Relaxed structures from a DFT study of one Pd atom on free-standing monolayer 1H-MoSe2 with one Se vacancy in the upper face

They can include metastable forms and reference structures, such as a clean host or a free molecule. Learned potentials proposed many of the starting structures, and made any amorphous part.

A slab (Mo27PdSe53), relaxed in r2SCAN+rVV10:
81
Lattice="14.8664 8.5831 0 -14.8664 8.5831 0 0 0 17" pbc="T T F"
Se -4.941 2.852 6.826
Se -1.647 2.851 6.77
Se 1.683 2.852 6.771
Se -9.888 5.708 6.821
Se -6.587 5.712 6.835
Se -3.288 5.713 6.83
Se 0.019 5.715 6.821
Se 3.326 5.711 6.831
Se 6.624 5.711 6.836
Se -14.847 8.571 6.751
Se -11.535 8.582 6.771
Se -8.237 8.574 6.831
Se -4.936 8.572 6.843
Se -1.634 8.573 6.835
Se 1.672 8.572 6.836
Se 4.974 8.571 6.843
Se 8.274 8.573 6.83
Se 11.573 8.583 6.77
Se -9.889 11.433 6.828
Se -6.588 11.431 6.836
Se -3.284 11.429 6.831
Se 0.019 11.43 6.828
Se 3.322 11.429 6.831
Se 6.626 11.43 6.835
Se -4.94 14.291 6.822
Se -1.629 14.281 6.771
Se 1.666 14.281 6.771
Mo -1.621 0.935 8.395
Mo 0.018 3.773 8.445
Mo -11.569 6.679 8.445
Mo -13.207 9.518 8.395
Mo -3.26 15.263 8.445
Mo 0.019 15.26 8.395
Mo -6.589 3.803 8.49
Mo -3.275 3.793 8.473
Mo 3.312 3.792 8.475
Mo -8.245 6.667 8.487
Mo -4.935 6.661 8.496
Mo -1.633 6.659 8.486
Mo 1.671 6.658 8.487
Mo 4.973 6.66 8.497
Mo 8.282 6.667 8.487
Mo -9.907 9.521 8.476
Mo -6.592 9.526 8.497
Mo -3.282 9.528 8.497
Mo 0.019 9.526 8.492
Mo 3.32 9.528 8.497
Mo 6.63 9.526 8.496
Mo 9.943 9.522 8.474
Mo -8.241 12.386 8.492
Mo -4.931 12.389 8.487
Mo -1.629 12.401 8.476
Mo 1.667 12.401 8.476
Mo 4.969 12.388 8.486
Se -4.925 2.843 10.136
Se -1.596 2.78 10.1
Se 1.629 2.78 10.101
Se -9.921 5.727 10.125
Se -6.595 5.711 10.149
Se -3.276 5.693 10.144
Se 0.018 5.676 10.125
Se 3.314 5.692 10.145
Se 6.633 5.71 10.15
Se -11.625 8.57 10.101
Se -8.26 8.573 10.145
Se -1.63 8.566 10.15
Se 8.297 8.573 10.144
Se 11.66 8.573 10.1
Se -9.905 11.425 10.138
Se -3.273 11.449 10.146
Se 0.019 11.447 10.138
Se 3.312 11.449 10.145
Se 6.623 11.438 10.149
Se -4.907 14.311 10.125
Se -1.593 14.364 10.101
Se 1.632 14.364 10.101
Pd -14.848 8.571 10.249
Se -4.936 8.571 10.154
Se 1.668 8.566 10.15
Se 4.974 8.571 10.154
Se -6.585 11.438 10.15

A slab (Mo27PdSe53), relaxed in r2SCAN+rVV10:
81
Lattice="14.8664 8.5831 0 -14.8664 8.5831 0 0 0 17" pbc="T T F"
Pd -0.001 15.188 6.093
Se -0.001 0.134 7.319
Se -1.781 14.227 7.403
Se 1.779 14.227 7.403
Se -1.68 2.863 7.509
Se 1.678 2.863 7.509
Se -9.869 5.719 7.544
Se 9.867 5.719 7.544
Se -11.554 8.621 7.488
Se 11.553 8.621 7.489
Se -0.001 11.426 7.537
Se -4.964 2.872 7.572
Se 4.962 2.872 7.572
Se -6.597 5.724 7.589
Se -3.309 5.723 7.582
Se -0.001 5.725 7.563
Se 3.307 5.723 7.582
Se 6.595 5.724 7.589
Se -8.254 8.59 7.578
Se -4.961 8.576 7.596
Se -1.659 8.575 7.581
Se 1.657 8.575 7.581
Se 4.959 8.576 7.596
Se 8.252 8.589 7.578
Se -6.616 11.44 7.584
Se -3.324 11.417 7.56
Se 3.322 11.417 7.56
Se 6.614 11.44 7.584
Mo -0.001 15.34 8.952
Mo -11.569 6.71 9.136
Mo 11.566 6.71 9.136
Mo -13.286 9.493 9.087
Mo 13.284 9.494 9.088
Mo -6.606 3.815 9.243
Mo -3.296 3.798 9.221
Mo -0.001 3.771 9.173
Mo 3.294 3.798 9.221
Mo 6.603 3.815 9.243
Mo -8.26 6.681 9.233
Mo -1.65 6.663 9.235
Mo 1.648 6.663 9.235
Mo 8.258 6.681 9.233
Mo -9.934 9.542 9.21
Mo -6.614 9.538 9.248
Mo -3.305 9.537 9.242
Mo -0.001 9.539 9.223
Mo 3.303 9.537 9.242
Mo 6.612 9.538 9.248
Mo 9.932 9.542 9.21
Mo -4.952 12.405 9.221
Mo -1.647 12.403 9.176
Mo 1.645 12.403 9.176
Mo 4.95 12.405 9.221
Mo -4.951 6.67 9.253
Mo 4.949 6.67 9.253
Se -1.561 14.434 10.714
Se 1.559 14.434 10.714
Se -1.598 2.749 10.818
Se 1.596 2.748 10.817
Se -11.681 8.578 10.807
Se 11.679 8.578 10.807
Se -6.617 5.723 10.903
Se -3.288 5.696 10.898
Se -0.001 5.665 10.868
Se 3.286 5.695 10.898
Se 6.614 5.723 10.903
Se -9.962 5.752 10.852
Se 9.96 5.752 10.852
Se -8.293 8.588 10.889
Se -4.955 8.586 10.907
Se -1.644 8.58 10.891
Se 1.642 8.58 10.891
Se 4.953 8.586 10.907
Se 8.291 8.588 10.889
Se -9.93 11.431 10.888
Se 9.928 11.432 10.888
Se -6.597 11.456 10.896
Se -3.279 11.478 10.873
Se -0.001 11.479 10.853
Se 3.277 11.478 10.873
Se 6.595 11.456 10.896

A slab (Mo27PdSe53), relaxed in r2SCAN+rVV10:
81
Lattice="14.8664 8.5831 0 -14.8664 8.5831 0 0 0 17" pbc="T T F"
Pd -0.001 2.1 5.969
Se 14.865 8.581 7.504
Se -1.693 2.83 7.622
Se 1.691 2.829 7.622
Se -11.573 8.604 7.641
Se 11.571 8.604 7.642
Se -1.63 14.297 7.643
Se 1.627 14.297 7.643
Se -6.613 5.724 7.717
Se -3.317 5.719 7.706
Se -0.001 5.718 7.676
Se 3.315 5.719 7.705
Se 6.611 5.724 7.717
Se 9.91 5.721 7.692
Se -8.265 8.589 7.71
Se -4.96 8.584 7.721
Se -1.656 8.579 7.708
Se 1.654 8.579 7.708
Se 4.958 8.584 7.721
Se 8.263 8.589 7.71
Se -9.898 11.448 7.704
Se -6.604 11.443 7.715
Se -3.3 11.441 7.705
Se -0.001 11.436 7.698
Se 3.298 11.441 7.705
Se 6.602 11.443 7.715
Se 9.896 11.448 7.705
Se 4.954 14.304 7.692
Mo -13.299 9.478 9.24
Mo 13.297 9.479 9.24
Mo -0.002 15.346 9.241
Mo -0.001 3.768 9.288
Mo 11.601 6.697 9.305
Mo -9.941 9.539 9.349
Mo 9.939 9.539 9.349
Mo -1.64 12.414 9.345
Mo 1.637 12.415 9.345
Mo 3.263 15.28 9.304
Mo -3.313 3.802 9.355
Mo 3.311 3.802 9.354
Mo -8.275 6.681 9.364
Mo -4.957 6.673 9.375
Mo -1.651 6.658 9.353
Mo 1.649 6.658 9.353
Mo 4.955 6.673 9.375
Mo 8.273 6.681 9.364
Mo -6.616 9.539 9.376
Mo -3.302 9.539 9.371
Mo -0.001 9.534 9.362
Mo 3.299 9.54 9.371
Mo 6.614 9.539 9.376
Mo -8.255 12.397 9.372
Mo -4.944 12.404 9.362
Mo 4.941 12.404 9.362
Mo 8.252 12.397 9.372
Se -1.6 2.76 10.939
Se 1.598 2.76 10.938
Se -6.622 5.725 11.027
Se -3.294 5.7 11.021
Se -0.001 5.66 10.981
Se 3.292 5.7 11.021
Se 6.619 5.725 11.027
Se -11.685 8.582 10.959
Se -8.294 8.587 11.021
Se -4.957 8.585 11.031
Se -1.648 8.567 11.018
Se 1.645 8.567 11.018
Se 4.955 8.585 11.031
Se 8.292 8.587 11.021
Se 11.683 8.582 10.959
Se -9.921 11.435 11.021
Se 9.919 11.435 11.022
Se -6.597 11.452 11.028
Se -3.285 11.465 11.019
Se -0.001 11.458 11.011
Se 3.282 11.465 11.019
Se 6.594 11.452 11.028
Se -4.907 14.331 10.996
Se 4.904 14.331 10.996
Se -1.591 14.4 10.956
Se 1.588 14.4 10.955

A slab (Mo27PdSe53), relaxed in r2SCAN+rVV10:
81
Lattice="14.8664 8.5831 0 -14.8664 8.5831 0 0 0 17" pbc="T T F"
Pd 0.002 0.084 5.644
Se -0.001 0.001 7.919
Se -1.665 2.828 7.985
Se 1.663 2.828 7.985
Se 4.955 2.86 8.034
Se -6.609 5.722 8.041
Se -3.307 5.714 8.036
Se -0.001 5.713 8.023
Se 3.305 5.714 8.036
Se 6.607 5.722 8.041
Se 9.915 5.724 8.024
Se -11.584 8.608 7.985
Se -8.265 8.587 8.036
Se -4.957 8.582 8.048
Se -1.654 8.58 8.04
Se 1.651 8.58 8.04
Se 4.955 8.582 8.048
Se 8.263 8.587 8.036
Se 11.582 8.608 7.985
Se -6.607 11.443 8.041
Se -3.298 11.444 8.036
Se -0.001 11.442 8.033
Se 3.296 11.444 8.036
Se 6.605 11.443 8.041
Se 9.909 11.443 8.035
Se -1.622 14.308 7.983
Se 1.619 14.308 7.983
Se 4.949 14.307 8.023
Mo 1.581 0.912 9.605
Mo -0.001 3.766 9.644
Mo 11.602 6.698 9.644
Mo 13.283 9.495 9.605
Mo -0.001 15.338 9.601
Mo 3.262 15.281 9.644
Mo -3.291 3.793 9.682
Mo 3.289 3.793 9.682
Mo 6.605 3.813 9.696
Mo -8.271 6.68 9.69
Mo -4.954 6.668 9.7
Mo -1.652 6.662 9.69
Mo 1.65 6.662 9.69
Mo 4.952 6.668 9.7
Mo 8.269 6.68 9.69
Mo -9.937 9.534 9.682
Mo -6.615 9.537 9.7
Mo -3.3 9.54 9.7
Mo -0.001 9.537 9.695
Mo 3.298 9.54 9.7
Mo 6.613 9.537 9.7
Mo 9.934 9.534 9.682
Mo -4.947 12.403 9.69
Mo -1.642 12.418 9.681
Mo 1.64 12.419 9.681
Mo 4.944 12.404 9.69
Mo 8.259 12.396 9.696
Se -1.601 2.771 11.306
Se 1.599 2.771 11.306
Se 4.94 2.851 11.346
Se -3.293 5.697 11.349
Se -0.001 5.672 11.325
Se 3.291 5.697 11.349
Se 9.952 5.745 11.325
Se -11.666 8.581 11.306
Se -8.286 8.584 11.349
Se 8.284 8.584 11.349
Se 11.664 8.581 11.306
Se 9.924 11.435 11.346
Se -3.29 11.465 11.348
Se -0.001 11.46 11.344
Se 3.287 11.465 11.348
Se 4.912 14.328 11.325
Se -1.601 14.393 11.304
Se 1.599 14.393 11.304
Se -6.618 5.722 11.352
Se 6.616 5.722 11.352
Se -4.956 8.582 11.356
Se -1.649 8.573 11.352
Se 1.647 8.573 11.352
Se 4.954 8.582 11.356
Se -6.602 11.45 11.352
Se 6.6 11.451 11.352

A slab (Mo27PdSe53), relaxed in r2SCAN+rVV10:
81
Lattice="14.8664 8.5831 0 -14.8664 8.5831 0 0 0 17" pbc="T T F"
Pd -13.055 7.537 5.969
Se -0.005 0.003 7.504
Se -1.673 2.845 7.643
Se 1.663 2.844 7.641
Se -11.574 8.635 7.62
Se 11.565 8.608 7.643
Se -1.632 14.303 7.641
Se 1.601 14.288 7.621
Se -4.965 2.865 7.698
Se 4.964 2.872 7.704
Se -9.918 5.725 7.676
Se -6.611 5.727 7.708
Se -3.311 5.72 7.705
Se -0.004 5.723 7.692
Se 3.304 5.716 7.71
Se 6.606 5.727 7.715
Se 9.908 5.724 7.691
Se -8.258 8.596 7.705
Se -4.955 8.586 7.721
Se -1.657 8.58 7.715
Se 1.65 8.579 7.717
Se 4.952 8.58 7.721
Se 8.257 8.589 7.705
Se -6.605 11.447 7.717
Se -3.299 11.445 7.709
Se -0.006 11.43 7.704
Se 3.293 11.435 7.705
Se 6.6 11.444 7.708
Mo -1.579 0.911 9.241
Mo 1.557 0.912 9.239
Mo -0.012 15.361 9.239
Mo -3.298 3.796 9.346
Mo -0.004 3.771 9.304
Mo 3.289 3.79 9.349
Mo -11.606 6.7 9.288
Mo 11.598 6.7 9.304
Mo 9.93 9.54 9.346
Mo -1.638 12.422 9.349
Mo -6.612 3.817 9.362
Mo 6.607 3.821 9.372
Mo -8.278 6.684 9.353
Mo -4.957 6.672 9.371
Mo -1.655 6.662 9.362
Mo 1.647 6.661 9.363
Mo 4.951 6.669 9.375
Mo 8.269 6.684 9.362
Mo -6.612 9.539 9.374
Mo -3.301 9.542 9.375
Mo -0.006 9.533 9.372
Mo 3.299 9.538 9.375
Mo 6.609 9.539 9.371
Mo -9.921 9.551 9.354
Mo -4.946 12.408 9.363
Mo 1.634 12.398 9.353
Mo 4.939 12.409 9.353
Se -11.68 8.589 10.938
Se 1.587 14.402 10.938
Se -1.603 2.76 10.956
Se 1.589 2.757 10.959
Se -4.946 2.855 11.011
Se 4.941 2.858 11.021
Se -6.626 5.726 11.018
Se -3.298 5.694 11.019
Se -0.005 5.667 10.995
Se 3.288 5.692 11.02
Se 6.618 5.728 11.028
Se -9.968 5.754 10.981
Se 9.956 5.752 10.995
Se -8.286 8.586 11.021
Se -4.956 8.583 11.031
Se -1.653 8.57 11.028
Se 1.646 8.571 11.026
Se 4.954 8.583 11.031
Se 8.285 8.591 11.019
Se 11.674 8.59 10.956
Se -6.6 11.454 11.026
Se -3.286 11.472 11.02
Se -0.005 11.457 11.021
Se 3.287 11.465 11.021
Se 6.593 11.457 11.018
Se -1.595 14.411 10.959

A slab (Mo27PdSe53), relaxed in r2SCAN+rVV10:
81
Lattice="14.8664 8.5831 0 -14.8664 8.5831 0 0 0 17" pbc="T T F"
Se -2.167 14.056 6.571
Se 0.029 0.141 6.706
Se 1.652 3.089 6.74
Se -1.693 2.914 6.852
Se -9.682 5.607 6.935
Se 9.627 5.626 6.867
Se -0.037 5.819 6.916
Se 3.284 5.793 6.949
Se -1.691 8.621 6.948
Se 11.518 8.577 6.898
Se -3.461 11.347 6.928
Se 0.01 11.507 6.9
Se 1.922 14.278 6.911
Se -6.549 5.69 7.018
Se -3.314 5.729 6.974
Se 6.498 5.689 6.978
Se -11.581 8.502 7.016
Se -8.294 8.538 7.023
Se -5.012 8.545 6.998
Se 1.644 8.638 6.951
Se 4.955 8.591 6.983
Se 8.23 8.552 6.964
Se -9.964 11.405 6.977
Se -6.726 11.368 6.979
Se 3.374 11.444 6.993
Se 6.677 11.388 7.001
Se 9.918 11.431 6.964
Pd -0.948 15.473 8.127
Mo 1.59 1.331 8.431
Mo -1.521 1.04 8.454
Mo -0.023 3.866 8.521
Mo 11.296 6.534 8.462
Mo -1.759 12.396 8.467
Mo -3.274 3.791 8.61
Mo 6.52 3.784 8.646
Mo 3.255 3.866 8.585
Mo 8.157 6.634 8.622
Mo -1.666 6.715 8.608
Mo 1.618 6.722 8.599
Mo 4.904 6.692 8.642
Mo -3.36 9.514 8.628
Mo 3.306 9.544 8.633
Mo 9.908 9.518 8.591
Mo -0.029 9.6 8.582
Mo -5.087 12.364 8.595
Mo 1.677 12.416 8.595
Mo 1.336 16.054 8.575
Mo -8.191 6.624 8.691
Mo -4.931 6.657 8.668
Mo -9.956 9.518 8.653
Mo -6.659 9.495 8.672
Mo 6.624 9.497 8.654
Mo 5.068 12.357 8.67
Mo 8.314 12.359 8.667
Mo 3.652 15.024 8.663
Se 11.673 8.526 10.098
Se -1.762 14.333 10.051
Se -1.568 2.791 10.221
Se -0.028 5.742 10.235
Se -11.802 8.566 10.191
Se -3.349 11.469 10.215
Se -0.057 11.545 10.191
Se 1.563 2.943 10.262
Se 4.855 2.851 10.29
Se -6.528 5.678 10.343
Se -3.256 5.694 10.289
Se 6.526 5.701 10.303
Se 9.793 5.678 10.268
Se 3.24 5.75 10.276
Se 8.292 8.541 10.286
Se -8.317 8.563 10.334
Se -4.97 8.572 10.324
Se -1.656 8.626 10.265
Se 1.603 8.63 10.26
Se 4.937 8.585 10.309
Se -6.681 11.419 10.303
Se 3.31 11.448 10.273
Se 6.681 11.371 10.333
Se 9.979 11.383 10.29
Se 1.79 14.3 10.315
Se 5.147 14.189 10.429
